Relaxed structures: I4/mmm Li2CN2(101) on I-42d SiO2(100)

4 cells of Li2CN2(101) on 2 of SiO2(100), with [010] along [001]; the film is strained by +3.4% and +0.4% in the plane and −1.3% along its normal. The learned potential PET-MAD placed the film on the substrate, for up to three pairs of terminations. DFT then relaxed up to 6 Å on each side of the interface, with the rest of the substrate held and the rest of the film rigid, and the same atoms of each slab alone.

The interface (24 C, 48 Li, 48 N, 64 O and 32 Si atoms), relaxed in r2SCAN+rVV10:
216
Lattice="0 7.2981 0 -9.7713 0 0 0 0 51.84" pbc="T T F"
O -5.684 0.757 6.524
O -0.798 0.757 6.524
O -8.704 2.741 7.199
O -3.818 2.741 7.199
Si -5.054 1.635 7.583
Si -0.168 1.635 7.583
Si -7.601 3.279 8.162
Si -2.716 3.279 8.162
O -6.146 2.753 8.312
O -1.26 2.753 8.312
O -9.229 1.015 8.96
O -4.343 1.015 8.96
O -7.909 4.591 8.982
O -3.023 4.591 8.982
O -6.028 6.358 9.639
O -1.142 6.358 9.639
Si -9.73 0.046 10.146
Si -4.845 0.046 10.146
Si -7.282 5.525 10.191
Si -2.396 5.525 10.191
O -8.48 6.47 10.682
O -3.594 6.47 10.682
O -5.414 0.913 11.387
O -0.528 0.913 11.387
O -6.803 4.554 11.38
O -1.917 4.554 11.38
O -8.55 2.737 12.086
O -3.664 2.737 12.086
Si -4.886 1.825 12.613
Si 0 1.825 12.613
Si -7.329 3.649 12.613
Si -2.443 3.649 12.613
O -6.107 2.737 13.14
O -1.221 2.737 13.14
O -9.244 0.912 13.834
O -4.359 0.912 13.834
O -7.856 4.561 13.834
O -2.97 4.561 13.834
O -6.107 6.386 14.528
O -1.221 6.386 14.528
Si -4.886 0 15.056
Si 0 0 15.056
Si -7.329 5.474 15.056
Si -2.443 5.474 15.056
O -8.55 6.386 15.583
O -3.664 6.386 15.583
O -5.413 0.912 16.277
O -0.527 0.912 16.277
O -6.801 4.561 16.277
O -1.916 4.561 16.277
O -8.55 2.737 16.971
O -3.664 2.737 16.971
Si -4.886 1.825 17.498
Si 0 1.825 17.498
Si -7.329 3.649 17.498
Si -2.443 3.649 17.498
O -6.107 2.737 18.026
O -1.221 2.737 18.026
O -9.244 0.912 18.72
O -4.359 0.912 18.72
O -7.856 4.561 18.72
O -2.97 4.561 18.72
O -6.107 6.386 19.414
O -1.221 6.386 19.414
Si -4.886 0 19.941
Si 0 0 19.941
Si -7.329 5.474 19.941
Si -2.443 5.474 19.941
O -8.54 6.398 20.473
O -3.667 6.371 20.471
O -6.853 4.494 21.132
O -1.85 4.479 21.053
O -5.346 0.871 21.234
O -0.548 0.897 21.172
O -3.709 2.8 21.895
O -8.591 2.655 21.998
Si -2.442 3.703 22.329
Si -4.883 1.842 22.442
Si -0.099 1.776 22.449
Si -7.367 3.624 22.392
O -6.142 2.721 22.929
O -1.295 2.745 22.926
O -2.873 4.844 23.372
O -7.833 4.616 23.573
O -9.541 0.817 23.697
O -4.345 1.084 23.786
O -5.87 6.299 24.135
Si -7.123 5.455 24.76
O -0.97 6.004 24.832
Si -2.422 5.254 24.875
Si -4.769 7.234 24.857
Si -9.693 7.211 25.019
O -8.22 6.58 25.29
O -3.457 6.443 25.356
O -2.558 4.024 25.849
O -6.737 4.673 26.071
Li -3.817 2.703 26.19
N -5.347 0.696 26.296
N -0.23 0.886 26.376
Li -7.664 3.498 27.069
Li -7.803 6.019 27.071
C -5.837 0.184 27.317
C -0.723 1.057 27.486
Li -3.049 4.699 27.45
N -8.924 4.794 28.081
N -4.078 3.184 28.157
N -6.367 7.034 28.314
C -5.26 3.123 28.421
C -0.33 4.889 28.36
N -1.174 1.27 28.594
N -6.466 3.065 28.7
N -1.523 4.979 28.685
Li -2.291 3.001 28.985
Li -7.249 1.356 29.108
Li -7.279 4.832 29.121
Li -1.997 6.828 29.093
Li -1.302 1.337 30.643
Li -6.203 6.794 30.573
Li -6.318 3.122 30.736
Li -1.476 4.917 30.706
N -7.151 1.244 31.11
N -2.274 3.066 31.115
N -7.153 5.02 31.11
N -2.251 6.834 31.085
C -8.307 1.276 31.525
C -3.438 3.099 31.503
C -8.319 4.998 31.502
C -3.413 6.818 31.483
N -9.468 1.315 31.924
N -4.606 3.137 31.893
N -9.485 4.967 31.891
N -4.579 6.794 31.874
Li -5.474 1.305 32.28
Li -0.588 3.129 32.28
Li -5.474 4.954 32.28
Li -0.588 6.778 32.28
Li -9.64 1.316 33.954
Li -4.755 3.14 33.954
Li -9.64 4.965 33.954
Li -4.755 6.789 33.954
N -5.697 1.383 34.315
N -0.811 3.208 34.315
N -5.697 5.032 34.315
N -0.811 6.857 34.315
C -6.835 1.308 34.773
C -1.949 3.133 34.773
C -6.835 4.957 34.773
C -1.949 6.782 34.773
N -7.974 1.232 35.23
N -3.088 3.057 35.23
N -7.974 4.881 35.23
N -3.088 6.706 35.23
Li -4.029 1.305 35.591
Li -8.914 3.129 35.591
Li -4.029 4.954 35.591
Li -8.914 6.778 35.591
Li -8.195 1.316 37.265
Li -3.31 3.14 37.265
Li -8.195 4.965 37.265
Li -3.31 6.789 37.265
N -4.252 1.383 37.626
N -9.138 3.208 37.626
N -4.252 5.032 37.626
N -9.138 6.857 37.626
C -5.39 1.308 38.084
C -0.504 3.133 38.084
C -5.39 4.957 38.084
C -0.504 6.782 38.084
N -6.529 1.232 38.541
N -1.643 3.057 38.541
N -6.529 4.881 38.541
N -1.643 6.706 38.541
Li -2.584 1.305 38.902
Li -7.47 3.129 38.902
Li -2.584 4.954 38.902
Li -7.47 6.778 38.902
Li -6.751 1.316 40.575
Li -1.865 3.14 40.575
Li -6.751 4.965 40.575
Li -1.865 6.789 40.575
N -2.807 1.383 40.936
N -7.693 3.208 40.936
N -2.807 5.032 40.936
N -7.693 6.857 40.936
C -3.96 1.36 41.356
C -8.845 3.185 41.356
C -3.96 5.009 41.356
C -8.845 6.834 41.356
N -5.114 1.343 41.773
N -0.228 3.167 41.773
N -5.114 4.992 41.773
N -0.228 6.816 41.773
Li -1.118 1.344 42.19
Li -6.004 3.168 42.19
Li -1.118 4.993 42.19
Li -6.004 6.817 42.19
Li -5.212 1.341 43.837
Li -0.327 3.166 43.837
Li -5.212 4.99 43.837
Li -0.327 6.815 43.837
N -1.166 1.342 44.27
N -6.052 3.167 44.27
N -1.166 4.991 44.27
N -6.052 6.816 44.27
C -2.344 1.34 44.634
C -7.23 3.165 44.634
C -2.344 4.989 44.634
C -7.23 6.814 44.634
N -3.517 1.338 44.979
N -8.403 3.162 44.979
N -3.517 4.987 44.979
N -8.403 6.811 44.979
Li -9.166 1.338 45.302
Li -4.28 3.163 45.302
Li -9.166 4.987 45.302
Li -4.28 6.812 45.302

The strained slab of I4/mmm Li2CN2(101) alone (24 C, 48 Li and 48 N atoms), relaxed in r2SCAN+rVV10:
120
Lattice="0 7.2981 0 -9.7713 0 0 0 0 32" pbc="T T F"
Li -3.145 1.309 7.165
Li -8.031 3.133 7.165
Li -3.145 4.958 7.165
Li -8.031 6.782 7.165
N -8.779 1.308 7.489
N -3.893 3.133 7.49
N -8.779 4.958 7.489
N -3.893 6.782 7.49
C -0.188 1.309 7.816
C -5.074 3.134 7.816
C -0.188 4.958 7.816
C -5.074 6.783 7.816
N -1.374 1.31 8.156
N -6.26 3.134 8.156
N -1.374 4.959 8.156
N -6.26 6.783 8.156
Li -7.084 1.31 8.6
Li -2.198 3.134 8.6
Li -7.084 4.959 8.6
Li -2.198 6.783 8.6
Li -1.413 1.312 10.249
Li -6.299 3.136 10.249
Li -1.413 4.961 10.249
Li -6.299 6.785 10.249
N -7.172 1.311 10.659
N -2.286 3.135 10.659
N -7.172 4.96 10.659
N -2.286 6.785 10.659
C -8.334 1.317 11.057
C -3.449 3.142 11.057
C -8.334 4.966 11.057
C -3.449 6.791 11.057
N -9.499 1.323 11.454
N -4.613 3.147 11.454
N -9.499 4.972 11.454
N -4.613 6.796 11.454
Li -5.501 1.312 11.846
Li -0.615 3.136 11.846
Li -5.501 4.961 11.846
Li -0.615 6.785 11.846
Li -9.667 1.323 13.52
Li -4.782 3.147 13.52
Li -9.667 4.972 13.52
Li -4.782 6.796 13.52
N -5.724 1.39 13.881
N -0.838 3.215 13.881
N -5.724 5.039 13.881
N -0.838 6.864 13.881
C -6.862 1.315 14.339
C -1.976 3.139 14.339
C -6.862 4.964 14.339
C -1.976 6.789 14.339
N -8.001 1.239 14.796
N -3.115 3.063 14.796
N -8.001 4.888 14.796
N -3.115 6.712 14.796
Li -4.056 1.312 15.157
Li -8.942 3.136 15.157
Li -4.056 4.961 15.157
Li -8.942 6.785 15.157
Li -8.223 1.323 16.831
Li -3.337 3.147 16.831
Li -8.223 4.972 16.831
Li -3.337 6.796 16.831
N -4.279 1.39 17.192
N -9.165 3.215 17.192
N -4.279 5.039 17.192
N -9.165 6.864 17.192
C -5.417 1.315 17.649
C -0.532 3.139 17.649
C -5.417 4.964 17.649
C -0.532 6.789 17.649
N -6.556 1.239 18.107
N -1.67 3.063 18.107
N -6.556 4.888 18.107
N -1.67 6.712 18.107
Li -2.611 1.312 18.468
Li -7.497 3.136 18.468
Li -2.611 4.961 18.468
Li -7.497 6.785 18.468
Li -6.778 1.323 20.141
Li -1.892 3.147 20.141
Li -6.778 4.972 20.141
Li -1.892 6.796 20.141
N -2.834 1.39 20.502
N -7.72 3.215 20.502
N -2.834 5.039 20.502
N -7.72 6.864 20.502
C -3.987 1.367 20.922
C -8.873 3.192 20.922
C -3.987 5.016 20.922
C -8.873 6.841 20.922
N -5.141 1.35 21.339
N -0.255 3.174 21.339
N -5.141 4.999 21.339
N -0.255 6.823 21.339
Li -1.145 1.351 21.756
Li -6.031 3.175 21.756
Li -1.145 5 21.756
Li -6.031 6.824 21.756
Li -5.239 1.348 23.403
Li -0.354 3.172 23.403
Li -5.239 4.997 23.403
Li -0.354 6.821 23.403
N -1.194 1.349 23.836
N -6.079 3.174 23.836
N -1.194 4.998 23.836
N -6.079 6.823 23.836
C -2.371 1.347 24.2
C -7.257 3.172 24.2
C -2.371 4.996 24.2
C -7.257 6.821 24.2
N -3.545 1.345 24.545
N -8.43 3.169 24.545
N -3.545 4.994 24.545
N -8.43 6.818 24.545
Li -9.193 1.345 24.868
Li -4.307 3.17 24.868
Li -9.193 4.994 24.868
Li -4.307 6.819 24.868
